Relaxed structures: Fm-3m NbN(100) on P63/mmc BN(0001)

8 cells of NbN(100) on 14 of BN(0001), with [001] along [1-100]; the film is strained by −0.6% and −1.6% in the plane and +0.7% along its normal. The learned potential PET-MAD placed the film on the substrate, for up to three pairs of terminations. DFT then relaxed up to 6 Å on each side of the interface, with the rest of the substrate held and the rest of the film rigid, and the same atoms of each slab alone.

The interface (84 B, 132 N and 48 Nb atoms), relaxed in r2SCAN+rVV10:
264
Lattice="0 4.3341 0 -17.516 0 0 0 0 44.8" pbc="T T F"
N -16.248 0.723 6.682
N -13.746 0.723 6.682
N -11.244 0.723 6.682
N -8.742 0.723 6.682
N -6.239 0.723 6.682
N -3.737 0.723 6.682
N -1.235 0.723 6.682
B -17.499 1.445 6.682
B -14.997 1.445 6.682
B -12.495 1.445 6.682
B -9.992 1.445 6.682
B -7.49 1.445 6.682
B -4.988 1.445 6.682
B -2.486 1.445 6.682
N -17.5 2.89 6.682
N -14.997 2.89 6.682
N -12.495 2.89 6.682
N -9.993 2.89 6.682
N -7.49 2.89 6.682
N -4.988 2.89 6.682
N -2.486 2.89 6.682
B -16.248 3.612 6.682
B -13.746 3.612 6.682
B -11.244 3.612 6.682
B -8.741 3.612 6.682
B -6.239 3.612 6.682
B -3.737 3.612 6.682
B -1.234 3.612 6.682
B -16.274 0.713 10.005
B -13.772 0.713 10.005
B -11.27 0.713 10.005
B -8.768 0.713 10.005
B -6.265 0.713 10.005
B -3.763 0.713 10.005
B -1.261 0.713 10.005
N -15.023 1.436 10.005
N -12.521 1.436 10.005
N -10.019 1.436 10.005
N -7.517 1.436 10.005
N -5.014 1.436 10.005
N -2.512 1.436 10.005
N -0.01 1.436 10.005
B -15.023 2.88 10.005
B -12.521 2.88 10.005
B -10.019 2.88 10.005
B -7.516 2.88 10.005
B -5.014 2.88 10.005
B -2.512 2.88 10.005
B -0.01 2.88 10.005
N -16.275 3.603 10.005
N -13.772 3.603 10.005
N -11.27 3.603 10.005
N -8.768 3.603 10.005
N -6.266 3.603 10.005
N -3.763 3.603 10.005
N -1.261 3.603 10.005
N -16.265 0.722 13.374
N -13.763 0.722 13.374
N -11.26 0.722 13.374
N -8.758 0.722 13.374
N -6.256 0.722 13.374
N -3.753 0.722 13.374
N -1.251 0.722 13.374
B -15.014 1.445 13.374
B -12.511 1.445 13.374
B -10.009 1.445 13.374
B -7.507 1.445 13.374
B -5.005 1.445 13.374
B -2.502 1.445 13.374
B 0 1.445 13.374
N -15.014 2.889 13.374
N -12.511 2.889 13.374
N -10.009 2.889 13.374
N -7.507 2.889 13.374
N -5.005 2.889 13.374
N -2.502 2.889 13.374
N 0 2.889 13.374
B -16.265 3.612 13.374
B -13.763 3.612 13.374
B -11.26 3.612 13.374
B -8.758 3.612 13.374
B -6.256 3.612 13.374
B -3.753 3.612 13.374
B -1.251 3.612 13.374
B -16.265 0.722 16.609
B -13.763 0.722 16.609
B -11.26 0.722 16.609
B -8.758 0.722 16.609
B -6.256 0.722 16.609
B -3.753 0.722 16.609
B -1.251 0.722 16.609
N -15.014 1.445 16.609
N -12.511 1.445 16.609
N -10.009 1.445 16.609
N -7.507 1.445 16.609
N -5.005 1.445 16.609
N -2.502 1.445 16.609
N 0 1.445 16.609
B -15.014 2.889 16.609
B -12.511 2.889 16.609
B -10.009 2.889 16.609
B -7.507 2.889 16.609
B -5.005 2.889 16.609
B -2.502 2.889 16.609
B 0 2.889 16.609
N -16.265 3.612 16.609
N -13.763 3.612 16.609
N -11.26 3.612 16.609
N -8.758 3.612 16.609
N -6.256 3.612 16.609
N -3.753 3.612 16.609
N -1.251 3.612 16.609
N -16.264 0.661 19.877
N -13.761 0.661 19.876
N -11.258 0.661 19.879
N -8.757 0.662 19.883
N -6.255 0.662 19.88
N -3.751 0.663 19.88
N -1.249 0.661 19.874
B -15.012 1.382 19.875
B -12.509 1.383 19.875
B -10.008 1.384 19.88
B -7.506 1.385 19.879
B -5.003 1.383 19.879
B -2.499 1.385 19.875
B 0.001 1.385 19.873
N -15.012 2.826 19.878
N -12.511 2.827 19.877
N -10.008 2.829 19.883
N -7.506 2.83 19.881
N -5.003 2.828 19.88
N -2.503 2.829 19.876
N 0.001 2.829 19.874
B -13.762 3.55 19.876
B -16.263 3.55 19.871
B -11.26 3.55 19.88
B -8.757 3.551 19.88
B -6.254 3.552 19.878
B -3.753 3.552 19.877
B -1.251 3.55 19.873
N -12.508 1.319 23.047
N -1.251 3.484 23.049
B -13.752 0.596 23.134
B -6.261 0.591 23.102
B -1.248 0.593 23.084
N -17.514 1.319 23.081
N -7.509 1.317 23.084
B -12.506 2.761 23.087
B -7.502 2.759 23.122
B -0.001 2.763 23.107
N -13.757 3.486 23.117
N -11.257 3.487 23.129
N -6.256 3.483 23.062
B -16.266 0.602 23.199
B -11.266 0.596 23.152
B -8.752 0.6 23.216
B -3.755 0.601 23.232
N -15.005 1.32 23.246
N -5.012 1.319 23.189
N -2.5 1.317 23.159
B -15.006 2.769 23.214
B -10.01 2.768 23.237
B -5.011 2.765 23.182
B -2.495 2.763 23.167
N -16.266 3.488 23.215
N -8.751 3.486 23.237
N -10.012 1.318 23.279
N -3.752 3.485 23.275
N -16.838 1.199 26.128
N -12.464 1.199 26.127
N -8.075 1.201 26.133
N -3.691 1.2 26.133
N -14.683 3.366 26.13
N -10.31 3.368 26.134
N -5.921 3.367 26.13
N -1.537 3.366 26.126
Nb -14.647 1.199 26.447
Nb -10.255 1.201 26.44
Nb -8.138 3.368 26.448
Nb -3.738 3.367 26.44
Nb -5.86 1.201 26.455
Nb -1.495 1.2 26.461
Nb -16.872 3.366 26.453
Nb -12.514 3.367 26.462
Nb -16.985 1.195 28.42
Nb -12.604 1.198 28.418
Nb -8.23 1.197 28.414
Nb -3.852 1.194 28.416
Nb -14.53 3.364 28.419
Nb -10.149 3.365 28.415
Nb -5.773 3.368 28.416
Nb -1.397 3.367 28.42
N -14.798 1.196 28.548
N -10.422 1.198 28.547
N -6.046 1.2 28.549
N -16.719 3.361 28.549
N -7.956 3.364 28.548
N -3.581 3.361 28.547
N -1.664 1.199 28.55
N -12.336 3.364 28.551
N -16.978 1.195 30.661
N -12.599 1.193 30.66
N -8.22 1.195 30.66
N -3.841 1.196 30.66
N -14.535 3.363 30.661
N -10.156 3.366 30.66
N -5.778 3.365 30.66
N -1.399 3.363 30.661
Nb -14.79 1.196 30.789
Nb -10.411 1.199 30.787
Nb -6.033 1.199 30.787
Nb -1.654 1.196 30.789
Nb -16.723 3.362 30.79
Nb -12.343 3.36 30.789
Nb -7.965 3.362 30.787
Nb -3.586 3.363 30.788
Nb -16.855 1.198 32.916
N -14.665 1.198 32.916
Nb -12.476 1.198 32.916
N -10.286 1.198 32.916
Nb -8.097 1.198 32.916
N -5.907 1.198 32.916
Nb -3.718 1.198 32.916
N -1.528 1.198 32.916
N -16.855 3.366 32.916
Nb -14.665 3.366 32.916
N -12.476 3.366 32.916
Nb -10.286 3.366 32.916
N -8.097 3.366 32.916
Nb -5.907 3.366 32.916
N -3.718 3.366 32.916
Nb -1.528 3.366 32.916
N -16.851 1.198 35.085
N -12.472 1.198 35.085
N -8.093 1.198 35.085
N -3.714 1.198 35.085
N -14.661 3.365 35.085
N -10.282 3.365 35.085
N -5.903 3.365 35.085
N -1.524 3.365 35.085
Nb -14.66 1.2 35.288
Nb -10.281 1.2 35.288
Nb -5.902 1.2 35.288
Nb -1.523 1.2 35.288
Nb -16.85 3.367 35.288
Nb -12.471 3.367 35.288
Nb -8.092 3.367 35.288
Nb -3.713 3.367 35.288
Nb -16.844 1.199 37.214
Nb -12.465 1.199 37.214
Nb -8.086 1.199 37.214
Nb -3.707 1.199 37.214
Nb -14.655 3.366 37.214
Nb -10.276 3.366 37.214
Nb -5.897 3.366 37.214
Nb -1.518 3.366 37.214
N -14.654 1.199 37.499
N -10.275 1.199 37.499
N -5.896 1.199 37.499
N -1.517 1.199 37.499
N -16.844 3.366 37.499
N -12.465 3.366 37.499
N -8.086 3.366 37.499
N -3.707 3.366 37.499

The strained slab of Fm-3m NbN(100) alone (48 N and 48 Nb atoms), relaxed in r2SCAN+rVV10:
96
Lattice="0 4.3341 0 -17.516 0 0 0 0 25.6" pbc="T T F"
N -16.84 0.979 7.087
N -12.462 0.979 7.087
N -8.082 0.979 7.088
N -3.702 0.979 7.088
N -14.678 3.146 7.086
N -10.299 3.146 7.088
N -5.919 3.146 7.088
N -1.539 3.146 7.086
Nb -14.635 0.98 7.437
Nb -10.256 0.98 7.437
Nb -5.875 0.98 7.437
Nb -1.496 0.98 7.437
Nb -16.883 3.147 7.437
Nb -12.507 3.147 7.437
Nb -8.127 3.147 7.437
Nb -3.745 3.147 7.437
Nb -16.982 0.974 9.401
Nb -12.602 0.974 9.402
Nb -8.224 0.975 9.402
Nb -3.845 0.976 9.401
Nb -14.535 3.145 9.401
Nb -10.155 3.144 9.401
Nb -5.778 3.143 9.402
Nb -1.399 3.145 9.401
N -14.795 0.978 9.527
N -10.417 0.976 9.527
N -6.039 0.976 9.527
N -1.659 0.977 9.527
N -16.721 3.141 9.527
N -12.341 3.141 9.528
N -7.962 3.142 9.528
N -3.584 3.142 9.528
N -16.975 0.975 11.639
N -12.596 0.977 11.64
N -8.217 0.977 11.64
N -3.837 0.976 11.639
N -14.539 3.147 11.639
N -10.16 3.146 11.639
N -5.781 3.144 11.64
N -1.402 3.146 11.639
Nb -14.789 0.98 11.775
Nb -10.41 0.979 11.775
Nb -6.031 0.977 11.775
Nb -1.652 0.979 11.775
Nb -16.724 3.141 11.776
Nb -12.345 3.143 11.776
Nb -7.966 3.144 11.776
Nb -3.587 3.142 11.776
Nb -16.857 0.971 13.898
N -14.667 0.971 13.898
Nb -12.478 0.971 13.898
N -10.288 0.971 13.898
Nb -8.099 0.971 13.898
N -5.909 0.971 13.898
Nb -3.72 0.971 13.898
N -1.53 0.971 13.898
N -16.857 3.138 13.898
Nb -14.667 3.138 13.898
N -12.478 3.138 13.898
Nb -10.288 3.138 13.898
N -8.099 3.138 13.898
Nb -5.909 3.138 13.898
N -3.72 3.138 13.898
Nb -1.53 3.138 13.898
N -16.852 0.971 16.068
N -12.473 0.971 16.068
N -8.095 0.971 16.068
N -3.716 0.971 16.068
N -14.663 3.138 16.068
N -10.284 3.138 16.068
N -5.905 3.138 16.068
N -1.526 3.138 16.068
Nb -14.662 0.972 16.27
Nb -10.283 0.972 16.27
Nb -5.904 0.972 16.27
Nb -1.525 0.972 16.27
Nb -16.851 3.139 16.27
Nb -12.472 3.139 16.27
Nb -8.093 3.139 16.27
Nb -3.714 3.139 16.27
Nb -16.846 0.971 18.197
Nb -12.467 0.971 18.197
Nb -8.088 0.971 18.197
Nb -3.709 0.971 18.197
Nb -14.656 3.138 18.197
Nb -10.277 3.138 18.197
Nb -5.898 3.138 18.197
Nb -1.519 3.138 18.197
N -14.656 0.971 18.482
N -10.277 0.971 18.482
N -5.898 0.971 18.482
N -1.519 0.971 18.482
N -16.845 3.138 18.482
N -12.466 3.138 18.482
N -8.087 3.138 18.482
N -3.708 3.138 18.482
